Relaxed surfaces of Ti3CN (P3112)

Miller indices refer to the conventional cell with roughly a = 5.2 Å, c = 14.8 Å. A slab's termination, or an adsorbate's site, needn't be the most stable one. Unless it was free, the lattice is the bulk crystal's, which may come from another functional.

A (2-1-14) slab (30 C, 30 N and 90 Ti atoms), relaxed in r2SCAN:
150
Lattice="9.0441 0 0 0 18.1437 0 0 0 23.4068" pbc="T T F"
C 8.543 3.539 7.337
C 2.529 6.584 7.349
C 5.552 9.593 7.33
C 2.509 12.638 7.337
C 8.515 15.647 7.327
N 2.52 0.542 7.364
N 5.492 0.543 7.363
C 8.524 0.52 7.383
N 5.537 6.567 7.386
N 8.552 6.594 7.408
N 5.529 12.645 7.401
N 8.546 12.615 7.364
Ti 4.011 1.931 7.548
Ti 0.916 1.975 7.538
Ti 0.931 5.097 7.547
Ti 7.13 5.133 7.545
Ti 4.047 5.223 7.547
Ti 1 7.962 7.525
Ti 4.111 11.147 7.536
Ti 6.96 11.179 7.538
Ti 0.992 11.28 7.538
Ti 4.032 14.021 7.518
Ti 0.9 14.095 7.537
Ti 4.004 17.302 7.507
Ti 7.099 1.992 7.558
Ti 4.138 8.039 7.56
Ti 6.939 8.019 7.59
Ti 7.141 14.062 7.551
Ti 0.934 17.208 7.552
Ti 7.069 17.208 7.551
Ti 2.542 0.504 9.524
Ti 5.469 0.493 9.526
Ti 2.461 6.537 9.538
Ti 2.579 12.581 9.527
Ti 8.524 15.713 9.54
Ti 8.529 0.45 9.6
C 4.012 2.046 9.581
Ti 2.576 3.613 9.623
Ti 5.468 3.576 9.617
Ti 8.567 3.645 9.571
N 1.014 5.065 9.599
N 4.023 5.079 9.577
C 7.053 5.056 9.589
Ti 5.534 6.488 9.593
Ti 8.617 6.556 9.573
C 1.028 8.096 9.572
Ti 8.615 9.635 9.611
Ti 2.464 9.669 9.616
Ti 5.517 9.706 9.57
N 1.015 11.136 9.57
N 4.027 11.119 9.589
C 7.032 11.118 9.583
Ti 5.464 12.614 9.558
Ti 8.55 12.555 9.588
C 4.005 14.147 9.561
Ti 2.544 15.7 9.628
Ti 5.465 15.701 9.634
N 0.987 17.154 9.575
C 4.002 17.169 9.586
N 7.023 17.156 9.578
Ti 4.089 5.061 11.645
Ti 0.952 11.124 11.638
Ti 7.102 11.072 11.646
Ti 0.945 17.126 11.62
Ti 7.064 17.133 11.627
C 8.53 0.529 11.701
Ti 4.038 2.15 11.687
N 8.55 3.548 11.697
C 2.52 3.557 11.708
N 5.535 3.563 11.713
Ti 1.001 4.954 11.722
Ti 6.986 5.02 11.654
C 5.552 6.586 11.703
Ti 1.001 8.217 11.685
C 2.52 9.614 11.699
N 5.535 9.608 11.694
N 8.55 9.624 11.71
Ti 4.038 11.021 11.72
C 8.53 12.642 11.705
Ti 4.004 14.233 11.669
N 2.495 15.658 11.703
N 5.513 15.658 11.703
C 8.523 15.658 11.703
Ti 4.004 17.083 11.738
Ti 0.952 2.048 11.769
Ti 7.102 2.099 11.761
Ti 4.089 8.11 11.762
Ti 6.986 8.152 11.753
Ti 0.945 14.189 11.787
Ti 7.064 14.182 11.78
Ti 5.464 0.558 13.848
Ti 8.55 0.617 13.819
N 1.015 2.035 13.837
N 4.027 2.052 13.818
C 7.032 2.053 13.824
Ti 2.464 3.502 13.791
Ti 5.517 3.466 13.837
Ti 8.615 3.536 13.796
C 1.028 5.075 13.835
Ti 8.617 6.615 13.833
Ti 5.534 6.683 13.814
N 1.014 8.107 13.808
N 4.023 8.092 13.83
C 7.053 8.115 13.817
Ti 8.567 9.526 13.835
Ti 2.576 9.559 13.783
Ti 5.468 9.595 13.79
C 4.012 11.125 13.826
Ti 8.529 12.721 13.806
C 4.002 14.146 13.821
N 0.987 14.161 13.832
N 7.023 14.16 13.829
Ti 2.544 15.615 13.779
Ti 5.465 15.615 13.773
C 4.005 17.168 13.845
Ti 2.579 0.59 13.88
Ti 2.461 6.635 13.869
Ti 2.542 12.667 13.883
Ti 5.469 12.678 13.881
Ti 8.524 15.602 13.866
Ti 4.138 5.133 15.847
Ti 6.939 5.152 15.817
Ti 7.099 11.18 15.849
Ti 0.992 1.892 15.868
Ti 4.111 2.024 15.871
Ti 6.96 1.992 15.869
Ti 1 5.21 15.881
Ti 4.047 7.949 15.86
Ti 7.13 8.039 15.862
Ti 0.931 8.074 15.86
Ti 0.916 11.197 15.869
Ti 4.011 11.24 15.859
Ti 4.004 14.013 15.9
Ti 0.934 14.108 15.855
Ti 7.069 14.107 15.856
Ti 0.9 17.22 15.87
Ti 4.032 17.294 15.889
Ti 7.141 17.254 15.856
N 5.529 0.526 16.006
N 8.546 0.557 16.043
N 5.537 6.604 16.021
N 8.552 6.578 15.999
N 2.52 12.629 16.043
N 5.492 12.628 16.044
C 8.524 12.651 16.024
C 2.509 0.533 16.07
C 5.552 3.578 16.077
C 2.529 6.587 16.058
C 8.543 9.633 16.07
C 8.515 15.668 16.08

A (10-11) slab (18 C, 18 N and 54 Ti atoms), relaxed in r2SCAN with the first 36 atoms held:
90
Lattice="5.2216 0 0 2.6108 15.5107 0 0 0 27.951" pbc="T T F"
Ti 6.989 13.97 11.54
Ti 2.64 8.837 11.552
Ti 3.527 3.629 11.676
C 4.364 9.925 11.949
N 3.471 15.095 11.95
N 5.222 4.749 11.967
Ti 2.663 0.704 12.277
Ti 1.695 5.841 12.35
Ti 6.083 11.022 12.349
C 4.336 1.945 12.685
Ti 0.796 3.166 13.061
Ti 5.269 8.323 13.104
Ti 4.361 13.522 13.11
C 2.611 4.309 13.411
N 1.75 9.485 13.392
C 6.079 14.655 13.39
Ti 5.193 0.269 13.668
Ti 3.556 10.586 13.744
Ti 4.425 5.453 13.758
C 6.107 6.676 14.127
C 5.222 11.854 14.102
Ti 3.525 2.768 14.465
Ti 2.558 7.934 14.48
Ti 6.887 13.105 14.511
N 5.222 3.87 14.85
N 4.362 9.045 14.834
N 3.472 14.216 14.834
Ti 1.697 4.999 15.145
Ti 6.066 10.208 15.121
Ti 5.174 15.341 15.243
Ti 5.251 7.518 15.877
Ti 4.378 12.651 15.865
Ti 0.916 2.31 16.001
N 2.611 3.431 16.292
C 1.753 8.606 16.274
N 6.082 13.776 16.275
Ti 1.047 4.888 7.436
N 2.645 5.958 7.738
Ti 5.284 2.132 8.148
Ti 4.222 7.083 8.068
Ti 3.55 12.372 8.181
C 1.759 3.229 8.305
Ti 3.438 4.443 8.783
Ti 2.651 9.701 8.852
Ti 6.939 14.835 8.851
C 0.845 0.452 8.966
C 5.235 5.641 9.044
N 4.351 10.855 9.068
Ti 2.503 1.626 9.429
Ti 1.786 6.766 9.433
Ti 6.143 11.917 9.455
C 3.478 8.022 9.725
C 2.597 13.204 9.74
Ti 5.159 9.297 10.117
Ti 0.922 4.09 10.174
Ti 4.273 14.455 10.168
N 3.448 0.024 10.503
N 2.623 5.194 10.54
N 6.96 10.372 10.516
Ti 4.306 6.327 10.818
Ti 3.421 11.565 10.847
Ti 5.164 1.16 10.901
Ti 2.67 14.892 16.611
Ti 4.302 4.522 16.678
Ti 3.468 9.713 16.685
C 1.757 0.63 17.023
Ti 3.451 1.848 17.36
Ti 2.689 6.972 17.354
Ti 6.979 12.172 17.365
N 4.374 8.166 17.736
C 3.483 13.322 17.723
C 5.22 2.951 17.813
Ti 5.211 14.412 17.993
Ti 1.778 4.115 18.072
Ti 6.174 9.24 18.086
C 3.468 5.34 18.505
C 2.606 10.529 18.51
Ti 1.068 1.417 18.746
Ti 5.147 6.617 18.88
Ti 4.258 11.823 18.91
N 2.64 2.567 19.064
N 1.795 7.704 19.094
N 6.095 12.911 19.148
Ti 4.206 3.674 19.404
Ti 3.483 8.816 19.426
Ti 2.563 13.982 19.463
Ti 2.575 6.263 20.118
Ti 6.938 11.427 20.088
C 4.167 7.265 20.499
N 3.206 12.509 20.454

A (10-11) slab (18 C, 18 N and 54 Ti atoms), relaxed in r2SCAN with the first 33 atoms held:
90
Lattice="5.2216 0 0 2.6108 15.5107 0 0 0 27.5531" pbc="T T F"
Ti 6.989 13.97 11.54
Ti 2.64 8.837 11.552
Ti 3.527 3.629 11.676
C 4.364 9.925 11.949
N 3.471 15.095 11.95
N 5.222 4.749 11.967
Ti 2.663 0.704 12.277
Ti 1.695 5.841 12.35
Ti 6.083 11.022 12.349
C 4.336 1.945 12.685
Ti 0.796 3.166 13.061
Ti 5.269 8.323 13.104
Ti 4.361 13.522 13.11
C 2.611 4.309 13.411
N 1.75 9.485 13.392
C 6.079 14.655 13.39
Ti 5.193 0.269 13.668
Ti 3.556 10.586 13.744
Ti 4.425 5.453 13.758
C 6.107 6.676 14.127
C 5.222 11.854 14.102
Ti 3.525 2.768 14.465
Ti 2.558 7.934 14.48
Ti 6.887 13.105 14.511
N 5.222 3.87 14.85
N 4.362 9.045 14.834
N 3.472 14.216 14.834
Ti 1.697 4.999 15.145
Ti 6.066 10.208 15.121
Ti 5.174 15.341 15.243
Ti 5.251 7.518 15.877
Ti 4.378 12.651 15.865
Ti 0.916 2.31 16.001
Ti 1.044 4.899 7.434
N 2.651 5.961 7.737
C 1.935 11.283 7.735
N 3.732 0.897 7.752
Ti 5.25 2.014 8.034
Ti 4.23 7.093 8.088
Ti 3.511 12.298 8.125
C 1.737 3.282 8.312
Ti 3.436 4.46 8.793
Ti 2.622 9.729 8.808
Ti 6.974 14.93 8.796
C 5.232 5.632 9.045
C 0.866 0.483 9.063
N 4.31 10.844 9.131
Ti 2.603 1.574 9.173
Ti 1.785 6.765 9.441
Ti 6.178 11.901 9.368
C 3.48 8 9.726
C 2.627 13.186 9.73
Ti 5.148 9.276 10.129
Ti 0.911 4.085 10.172
Ti 4.284 14.457 10.188
N 3.474 0.039 10.489
N 2.616 5.181 10.538
N 6.949 10.372 10.498
Ti 4.307 6.32 10.828
Ti 5.181 1.17 10.946
Ti 3.438 11.555 10.878
N 2.612 3.418 16.286
C 1.75 8.596 16.27
N 6.079 13.77 16.265
Ti 2.668 14.88 16.613
Ti 4.299 4.519 16.676
Ti 3.461 9.704 16.677
C 1.763 0.627 17.031
Ti 3.456 1.85 17.367
Ti 2.704 6.98 17.382
Ti 6.985 12.156 17.39
N 4.378 8.172 17.725
C 3.478 13.312 17.694
C 5.237 2.947 17.819
Ti 5.212 14.397 18.004
Ti 1.787 4.126 18.065
Ti 6.166 9.233 18.077
C 3.48 5.339 18.483
C 2.6 10.505 18.479
Ti 1.081 1.412 18.762
Ti 5.177 6.587 18.762
Ti 4.277 11.792 18.826
N 2.641 2.575 19.073
N 1.749 7.702 19.157
N 6.067 12.894 19.186
Ti 4.215 3.694 19.405
Ti 3.446 8.883 19.385
Ti 2.546 13.978 19.407
Ti 2.571 6.223 20.061
Ti 6.923 11.384 20.063

A (2-1-13) slab (30 C, 30 N and 90 Ti atoms), relaxed in r2SCAN with the first 54 atoms held:
150
Lattice="9.0441 0 0 4.522 16.7773 0 0 0 26.2457" pbc="T T F"
Ti 8.529 13.879 11.111
Ti 11.592 13.85 11.228
Ti 5.467 13.857 11.235
C 4.011 12.315 11.336
Ti 5.469 10.795 11.481
Ti 11.626 10.751 11.479
Ti 8.561 10.722 11.556
N 4.026 9.314 11.725
C 7.042 9.315 11.723
N 10.054 9.313 11.726
Ti 5.517 7.915 11.898
Ti 8.612 7.833 11.969
Ti 2.457 7.867 11.968
C 10.066 6.31 12.119
Ti 5.517 4.704 12.34
Ti 2.457 4.752 12.271
Ti 8.612 4.786 12.269
N 1.01 3.306 12.512
N 4.026 3.305 12.513
C 7.042 3.304 12.515
Ti 8.561 1.897 12.683
Ti 5.469 1.824 12.758
Ti 2.582 1.868 12.759
C 4.011 0.304 12.902
Ti 7.07 15.547 13.01
Ti 9.989 15.539 13.003
Ti 13.051 15.518 13.128
N 5.515 14.089 13.274
C 8.527 14.089 13.274
N 11.545 14.089 13.274
Ti 4.007 12.66 13.42
Ti 7.07 12.631 13.537
Ti 9.989 12.639 13.544
C 8.533 11.096 13.645
Ti 7.104 9.532 13.788
Ti 9.991 9.576 13.79
Ti 4.039 9.503 13.865
C 2.519 8.096 14.032
N 5.532 8.094 14.035
N 8.548 8.095 14.034
Ti 10.039 6.696 14.207
Ti 4.09 6.614 14.278
Ti 6.979 6.648 14.277
C 5.544 5.091 14.428
Ti 0.995 3.485 14.649
Ti 6.979 3.533 14.579
Ti 4.09 3.567 14.578
C 2.519 2.085 14.824
N 5.532 2.087 14.821
N 8.548 2.087 14.822
Ti 4.039 0.678 14.991
Ti 0.947 0.606 15.066
Ti 7.104 0.649 15.068
C 13.055 15.862 15.211
Ti 11.619 9.836 7.377
C 10.189 8.588 7.505
C 7.056 5.719 7.801
Ti 5.502 7.059 7.804
Ti 8.732 7.139 7.828
N 10.069 5.644 7.852
N 4.055 5.695 7.899
Ti 2.483 7.08 7.923
C 4.035 2.693 8.184
Ti 5.476 4.245 8.211
Ti 2.611 4.262 8.202
Ti 8.567 4.372 8.186
Ti 2.584 1.209 8.602
Ti 5.45 1.19 8.585
Ti 8.539 1.152 8.601
N 5.495 16.527 8.59
C 8.532 16.509 8.615
N 11.573 16.528 8.589
C 8.52 13.532 8.928
Ti 13.054 15.172 8.9
Ti 7.07 15.099 8.962
Ti 9.99 15.094 8.958
C 11.563 10.572 9.283
Ti 4.051 11.992 9.315
Ti 9.931 12.031 9.294
N 5.548 10.611 9.385
N 8.509 10.596 9.407
Ti 7.121 12.019 9.358
Ti 9.964 9.179 9.546
Ti 4.117 9.108 9.636
Ti 6.975 9.173 9.651
C 5.549 7.549 9.789
Ti 4.108 5.988 10.036
Ti 6.989 5.978 9.979
Ti 10.067 5.912 10.051
C 2.539 4.494 10.231
N 5.549 4.515 10.237
N 8.549 4.524 10.215
Ti 0.95 3.037 10.449
Ti 4.055 3.1 10.399
Ti 7.1 3.083 10.452
C 8.535 1.523 10.605
Ti 5.473 16.755 10.74
Ti 11.589 16.764 10.737
Ti 8.531 16.735 10.82
N 7.024 15.302 10.978
N 10.038 15.298 10.973
C 13.05 15.309 10.985
Ti 5.466 14.309 15.328
Ti 11.59 14.316 15.334
Ti 8.522 14.304 15.423
C 4.002 12.863 15.561
N 7.024 12.872 15.57
N 10.031 12.878 15.571
Ti 8.527 11.441 15.728
Ti 5.471 11.418 15.811
Ti 11.584 11.409 15.803
C 4.012 9.88 15.938
Ti 2.574 8.327 16.081
Ti 8.566 8.296 16.149
Ti 5.484 8.361 16.095
N 4.045 6.886 16.31
N 10.063 6.881 16.304
C 7.064 6.86 16.36
Ti 5.539 5.458 16.538
Ti 2.496 5.434 16.551
Ti 8.647 5.41 16.578
C 10.044 3.856 16.821
Ti 2.466 2.243 16.93
Ti 5.489 2.169 16.899
Ti 8.613 2.253 16.864
N 1.009 0.811 17.187
N 4.026 0.837 17.178
C 7.032 0.85 17.248
Ti 9.951 16.147 17.21
Ti 7.138 16.174 17.192
Ti 13.074 16.212 17.232
Ti 4.002 13.009 17.636
Ti 7.066 13.081 17.587
Ti 9.976 13.084 17.583
C 8.519 14.646 17.616
Ti 4.006 10.265 17.944
C 8.517 11.665 17.935
N 11.558 11.655 17.95
Ti 7.091 10.186 17.965
Ti 9.962 10.214 17.952
N 5.488 11.656 17.962
Ti 4.036 7.181 18.311
Ti 10.063 7.233 18.307
Ti 7.178 7.044 18.393
C 8.527 8.696 18.356
N 8.708 5.776 18.601
C 2.589 5.774 18.742
N 5.422 5.886 18.695
Ti 10.118 4.447 18.766
Ti 4.161 4.473 18.775

A (2-1-13) slab (30 C, 30 N and 90 Ti atoms), relaxed in r2SCAN with the first 56 atoms held:
150
Lattice="9.0441 0 0 4.522 16.7773 0 0 0 26.1428" pbc="T T F"
Ti 4.09 9.052 10.934
Ti 6.979 9.086 10.932
C 5.544 7.528 11.083
Ti 4.09 6.005 11.233
Ti 6.979 5.971 11.235
Ti 10.039 5.923 11.305
C 2.519 4.523 11.479
N 5.532 4.525 11.477
N 8.548 4.524 11.477
Ti 4.039 3.116 11.647
Ti 0.947 3.043 11.722
Ti 7.104 3.087 11.724
C 8.533 1.523 11.866
Ti 5.467 16.758 11.968
Ti 11.592 16.766 11.974
Ti 8.529 16.737 12.092
N 7.023 15.308 12.238
N 10.037 15.308 12.238
C 13.049 15.308 12.238
Ti 8.529 13.879 12.384
Ti 11.592 13.85 12.501
Ti 5.467 13.857 12.508
C 4.011 12.315 12.609
Ti 8.561 10.722 12.829
Ti 5.469 10.795 12.754
Ti 11.626 10.751 12.752
N 4.026 9.314 12.998
C 7.042 9.315 12.996
N 10.054 9.313 12.999
Ti 8.612 7.833 13.242
Ti 2.457 7.867 13.241
Ti 5.517 7.915 13.171
C 10.066 6.31 13.392
Ti 2.457 4.752 13.544
Ti 8.612 4.786 13.542
Ti 5.517 4.704 13.613
N 1.01 3.306 13.786
N 4.026 3.305 13.786
C 7.042 3.304 13.788
Ti 5.469 1.824 14.031
Ti 2.582 1.868 14.033
Ti 8.561 1.897 13.956
C 4.011 0.304 14.175
Ti 7.07 15.547 14.283
Ti 9.989 15.539 14.277
Ti 13.051 15.518 14.401
N 5.515 14.089 14.547
C 8.527 14.089 14.547
N 11.545 14.089 14.547
Ti 4.007 12.66 14.693
Ti 7.07 12.631 14.81
Ti 9.989 12.639 14.817
C 8.533 11.096 14.918
Ti 4.039 9.503 15.138
Ti 7.104 9.532 15.061
Ti 9.991 9.576 15.063
N 2.506 0.91 7.571
N 5.506 0.911 7.566
C 8.523 0.911 7.553
Ti 1.013 2.24 7.595
Ti 4.011 2.32 7.604
Ti 6.999 2.258 7.605
C 3.994 14.697 7.908
Ti 5.459 16.238 7.946
Ti 11.589 16.239 7.942
Ti 8.527 16.348 7.892
N 4.025 11.721 8.321
C 7.031 11.749 8.291
Ti 5.426 13.208 8.309
Ti 8.555 13.15 8.3
Ti 11.663 13.176 8.327
N 10.051 11.768 8.355
C 10.068 8.749 8.66
Ti 8.63 10.305 8.677
Ti 11.482 10.331 8.673
Ti 5.518 10.424 8.665
N 4.023 5.817 9.107
C 7.057 5.793 9.072
N 10.053 5.792 9.137
Ti 2.418 7.242 9.125
Ti 5.523 7.182 9.063
Ti 8.652 7.252 9.093
Ti 5.457 4.347 9.357
Ti 2.579 4.393 9.369
Ti 8.576 4.443 9.352
C 4.011 2.765 9.552
Ti 2.53 1.206 9.721
Ti 5.483 1.193 9.717
Ti 8.526 1.179 9.765
N 5.506 16.494 9.954
C 8.527 16.523 9.961
N 11.55 16.494 9.955
Ti 13.047 15.073 10.099
Ti 7.069 15.071 10.19
Ti 9.988 15.07 10.195
C 8.526 13.528 10.311
Ti 4.031 11.947 10.53
Ti 7.1 11.971 10.47
Ti 9.988 12.013 10.495
N 5.536 10.54 10.698
N 8.546 10.533 10.712
C 11.556 10.53 10.707
Ti 10.036 9.138 10.878
C 2.525 8.106 15.292
N 5.535 8.099 15.285
N 8.545 8.088 15.298
Ti 4.091 6.622 15.497
Ti 6.981 6.649 15.525
Ti 10.05 6.689 15.469
C 5.551 5.102 15.686
Ti 6.99 3.54 15.842
Ti 4.089 3.587 15.846
Ti 0.989 3.514 15.889
C 2.512 2.118 16.074
N 5.534 2.095 16.076
N 8.548 2.104 16.064
Ti 0.955 0.62 16.302
Ti 7.097 0.649 16.326
Ti 4.025 0.698 16.255
C 13.054 15.853 16.511
Ti 5.484 14.265 16.599
Ti 11.576 14.266 16.608
Ti 8.527 14.166 16.831
Ti 8.535 11.395 16.92
Ti 11.626 11.379 16.947
N 7.025 12.762 16.903
N 10.037 12.768 16.905
C 4.006 12.86 16.928
Ti 5.437 11.393 16.957
Ti 8.561 8.211 17.331
Ti 2.601 8.294 17.33
Ti 5.451 8.321 17.321
C 4.019 9.878 17.345
Ti 2.416 5.447 17.647
N 4.024 6.865 17.647
Ti 8.649 5.432 17.678
Ti 5.518 5.491 17.702
C 7.047 6.886 17.704
N 10.052 6.908 17.664
Ti 5.534 2.316 18.091
Ti 2.437 2.406 18.097
Ti 8.619 2.41 18.086
C 10.065 3.95 18.108
N 0.98 0.961 18.43
C 7.06 0.964 18.491
N 4.029 1.062 18.503
Ti 7.13 16.405 18.527
Ti 13.079 16.367 18.497
C 8.504 15.057 18.601
Ti 9.935 16.354 18.584

A (10-13) slab (24 C, 24 N and 72 Ti atoms), relaxed in r2SCAN with the first 48 atoms held:
120
Lattice="5.2216 0 0 2.6108 20.104 0 0 0 27.5765" pbc="T T F"
Ti 5.251 0.859 11.293
Ti 3.525 14.232 11.311
Ti 4.361 7.469 11.379
C 5.222 5.536 11.556
Ti 0.844 3.612 11.767
Ti 5.274 10.258 11.785
Ti 4.425 16.959 11.828
C 1.753 1.67 12.119
C 6.079 8.372 12.119
N 5.222 15.061 12.133
Ti 1.666 6.49 12.464
Ti 6.138 13.157 12.501
Ti 5.269 19.831 12.473
C 1.726 11.203 12.687
C 6.107 17.905 12.687
Ti 2.582 9.267 12.854
Ti 6.919 15.953 12.885
Ti 3.472 2.489 12.953
N 4.361 0.652 13.233
N 3.472 7.353 13.233
N 2.611 14.043 13.246
Ti 4.378 5.498 13.491
Ti 2.558 18.888 13.548
Ti 3.407 12.143 13.552
Ti 0.945 1.495 14.025
Ti 5.174 8.193 14.087
Ti 4.306 14.864 14.062
N 0.86 6.337 14.345
N 4.362 19.739 14.345
C 5.222 13.024 14.36
Ti 6.135 11.18 14.649
Ti 5.251 17.912 14.63
Ti 1.75 4.417 14.716
C 2.611 2.485 14.893
Ti 3.455 0.561 15.104
Ti 2.663 7.207 15.122
Ti 1.815 13.908 15.165
C 3.469 5.32 15.457
N 2.611 12.009 15.47
C 6.975 18.723 15.457
Ti 4.277 3.438 15.801
Ti 3.527 10.106 15.838
Ti 2.658 16.78 15.811
C 4.336 8.152 16.025
C 3.496 14.853 16.025
Ti 5.193 6.216 16.191
Ti 4.308 12.902 16.223
Ti 3.472 19.541 16.29
Ti 1.975 0.916 7.577
Ti 1.034 7.516 7.581
Ti 5.354 14.218 7.583
N 1.909 5.827 7.735
N 6.21 12.515 7.745
C 5.341 19.188 7.737
Ti 2.611 4.048 8.067
C 2.61 8.606 8.111
Ti 1.733 10.601 8.101
Ti 6.12 17.373 8.095
Ti 3.441 6.7 8.627
Ti 7.008 19.977 8.648
C 4.343 4.733 8.738
Ti 2.605 13.283 8.654
C 3.427 11.394 8.784
N 2.567 18.08 8.8
Ti 5.231 2.792 9.114
Ti 4.226 9.531 9.119
Ti 3.487 16.205 9.152
C 0.906 0.852 9.284
C 4.352 14.245 9.318
Ti 5.135 12.281 9.529
Ti 4.249 18.977 9.52
Ti 0.831 5.558 9.591
N 1.738 3.731 9.886
N 6.064 10.403 9.894
N 5.197 17.115 9.891
Ti 2.55 1.852 10.212
Ti 1.747 8.546 10.153
Ti 6.006 15.203 10.211
Ti 3.544 4.544 10.728
Ti 2.553 11.24 10.776
Ti 6.903 17.918 10.757
N 4.365 2.689 10.994
N 3.468 9.39 11.011
C 2.611 16.074 11.018
N 0.861 4.305 16.564
N 5.227 10.985 16.574
N 4.359 17.704 16.584
Ti 1.774 2.455 16.806
Ti 6.043 9.105 16.825
Ti 5.18 15.842 16.847
Ti 2.571 5.158 17.424
Ti 1.713 11.81 17.387
Ti 6.175 18.54 17.365
N 3.482 3.301 17.689
C 2.629 9.968 17.704
N 6.986 16.669 17.7
Ti 4.404 1.411 18.044
Ti 3.558 8.133 18.027
Ti 2.673 14.846 17.995
C 2.591 19.55 18.273
Ti 5.317 4.18 18.46
Ti 4.479 10.836 18.493
Ti 3.491 17.615 18.464
C 0.888 2.316 18.8
N 5.269 8.969 18.777
C 4.388 15.669 18.841
Ti 1.707 0.436 18.948
Ti 5.275 13.694 18.946
Ti 0.925 7.05 18.97
Ti 2.591 3.109 19.474
C 1.703 5.117 19.464
Ti 1.7 9.759 19.488
C 6.094 11.787 19.456
Ti 6.114 16.35 19.518
N 3.336 1.185 19.829
N 6.815 14.559 19.831
N 2.456 7.891 19.889
Ti 3.29 6.188 20.025
Ti 2.463 12.859 19.969
Ti 6.79 19.574 19.996

A (0001) slab (6 C, 6 N and 18 Ti atoms), relaxed in r2SCAN with the first 10 atoms held:
30
Lattice="5.2216 0 0 -2.6108 4.522 0 0 0 28.2595" pbc="T T F"
C -1.726 4.011 12.296
Ti 0.048 0.947 13.573
Ti 2.64 2.582 13.612
Ti -0.053 4.039 13.602
N 1.75 1.01 14.768
C -0.858 2.519 14.768
N 1.751 4.026 14.768
Ti 3.556 0.995 15.925
Ti 0.861 2.457 15.935
Ti -1.767 4.09 15.964
C 1.713 4.004 7.503
Ti 3.538 0.908 8.641
Ti 0.923 2.581 8.643
Ti -1.871 4.002 8.597
N -0.02 0.97 9.808
N 2.59 2.521 9.814
C 0.007 4.006 9.816
Ti 1.685 0.944 10.982
Ti -0.925 2.548 10.996
Ti 1.802 4.008 11.058
C 0 1.021 17.23
Ti 1.679 1.014 18.535
Ti -0.849 2.474 18.526
Ti 1.774 4.096 18.538
N 3.48 1.025 19.718
C 0.868 2.531 19.738
N -1.742 4.039 19.725
Ti 2.632 2.534 20.81
Ti -0.01 4.058 20.81
Ti -0.013 1.011 20.87

A (10-12) slab (18 C, 18 N and 54 Ti atoms), relaxed in r2SCAN with the first 36 atoms held:
90
Lattice="5.2216 0 0 0 17.3761 0 0 0 26.3567" pbc="T T F"
Ti 0.053 0.502 11.211
Ti 1.697 6.303 11.198
Ti 3.556 12.063 11.231
Ti 2.558 9.31 11.284
Ti 4.361 15.063 11.348
Ti 0.916 3.485 11.357
C 1.726 1.603 11.915
N 2.611 4.498 11.918
N 4.362 10.299 11.903
C 0 13.201 11.893
C 0.858 16.092 11.902
Ti 0.029 8.56 12.534
Ti 0.844 11.353 12.47
Ti 2.582 17.111 12.451
Ti 3.407 2.692 12.583
Ti 4.306 5.46 12.561
Ti 1.666 14.311 12.602
C 0 3.712 13.208
C 1.753 9.515 13.189
N 3.472 15.306 13.19
Ti 0.914 1.957 13.845
Ti 1.815 4.733 13.828
Ti 3.472 10.478 13.85
Ti 4.378 13.534 13.8
Ti 2.658 7.676 13.91
Ti 5.174 16.294 13.867
N 2.611 2.929 14.492
C 3.496 5.826 14.49
N 4.361 8.729 14.478
N 0.86 14.522 14.477
Ti 4.308 3.949 15.059
Ti 5.169 6.956 15.145
Ti 0.945 9.709 15.092
Ti 2.663 15.525 15.072
Ti 3.527 1.132 15.219
Ti 1.75 12.709 15.21
Ti 2.72 2.913 7.584
Ti 3.662 5.759 7.57
Ti 1.879 17.364 7.557
C 3.514 1.07 7.968
C 4.398 3.934 7.988
N 0.02 6.735 8.135
C 2.724 15.654 8.052
N 1.884 12.614 8.219
Ti 3.313 13.722 8.556
Ti 5.165 2.098 8.675
Ti 0.839 5.006 8.753
Ti 1.577 7.802 8.754
Ti 2.577 10.977 8.772
Ti 4.289 16.703 8.82
N 0.883 0.261 9.293
C 2.625 6.107 9.296
C 4.3 11.877 9.269
Ti 0.775 12.862 9.903
Ti 1.769 15.875 9.932
Ti 2.572 1.3 9.998
Ti 3.539 4.298 10.016
Ti 4.392 7.063 9.976
Ti 0.01 10.061 10.056
N 0.014 5.282 10.641
C 0.859 8.178 10.599
N 1.723 11.115 10.588
N 3.468 16.878 10.632
N 1.755 7.928 15.74
N 5.212 2.149 15.773
C 2.635 10.843 15.812
C 3.483 13.724 15.794
C 4.364 16.628 15.804
Ti 3.467 8.98 16.336
Ti 5.213 14.713 16.305
Ti 0.833 0.358 16.44
Ti 1.689 3.128 16.396
Ti 2.651 6.164 16.387
Ti 4.281 11.977 16.587
C 2.604 1.323 17.116
C 4.371 7.182 17.085
N 0.873 12.943 17.091
Ti 0.929 8.048 17.584
Ti 1.779 11.198 17.624
Ti 4.395 2.419 17.658
Ti 2.544 13.886 17.657
Ti 3.648 17.002 17.656
Ti 0.086 5.335 17.759
N 3.227 12.241 18.243
N 5.208 0.694 18.276
C 0.844 3.489 18.432
N 1.732 6.35 18.388
Ti 1.573 1.671 18.843
Ti 2.54 4.551 18.767
Ti 3.386 7.326 18.812
